Relaxed point defects in Pr3Th5As8 (R-3m)

Each is one defect in a periodic cell, named by the atoms that it adds and removes. Nearby atoms may have rearranged, and its site needn't be the most stable one. Unless it was free, the lattice is the bulk crystal's, which may come from another functional.

One interstitial P atom (As32PPr12Th20), relaxed in r2SCAN+rVV10 with the lattice free:
65
Lattice="8.5473 4.9348 -6.9762 0 9.8695 6.9762 8.5473 -4.9348 6.9762" pbc="T T T"
Th 8.542 9.871 -3.482
As 10.706 1.24 -1.728
As 14.938 1.24 -1.728
As 8.567 4.943 -1.7
As 12.822 4.912 -1.714
As 6.43 8.647 -1.728
As 10.668 8.644 -1.714
As 8.545 12.312 -1.728
P 4.275 2.465 -0.903
Th 6.446 3.718 0.016
Th 10.695 3.698 -0.003
Th 14.949 3.698 -0.003
Th 8.553 7.409 -0.003
Th 12.822 7.4 0.007
Th 10.68 11.092 -0.003
As 8.565 2.485 1.723
As 12.822 2.469 1.693
As 6.438 6.17 1.723
As 10.666 6.155 1.715
As 8.552 9.865 1.693
As 4.275 2.465 1.924
Pr 2.141 1.233 3.489
Pr 6.409 1.233 3.489
Pr 10.686 1.239 3.486
Pr 14.958 1.239 3.486
Pr 4.275 4.929 3.489
Th 8.555 4.936 3.494
Pr 12.822 4.945 3.482
Pr 6.419 8.63 3.486
Pr 10.696 8.627 3.482
Pr 14.948 8.627 3.482
Pr 8.555 12.33 3.486
Th 12.822 12.327 3.494
As 12.822 0.189 5.181
As 10.668 3.713 5.249
As 8.552 7.377 5.249
As 6.578 11.005 5.181
As 8.53 0.008 5.276
As 6.43 3.709 5.262
As 4.275 7.378 5.276
As 12.822 7.4 5.279
Th 10.652 -1.216 6.992
Th 8.544 2.474 6.973
Th 12.822 2.467 6.958
Th 6.417 6.158 6.973
Th 10.679 6.163 6.96
Th 14.965 6.163 6.96
Th 4.275 9.828 6.992
Th 8.55 9.866 6.958
Th 12.822 9.874 6.96
As 8.532 -2.45 8.7
As 6.431 1.22 8.691
As 10.66 1.236 8.7
As 8.545 4.93 8.669
As 12.822 4.938 8.671
As 4.275 4.955 8.691
As 2.147 8.609 8.7
As 6.403 8.609 8.7
As 10.69 8.631 8.671
As 14.954 8.631 8.671
Th 12.822 7.4 10.388
Pr 10.678 3.696 10.462
Pr 8.542 7.395 10.462
As 10.519 6.07 12.157
Th 8.547 4.932 13.934
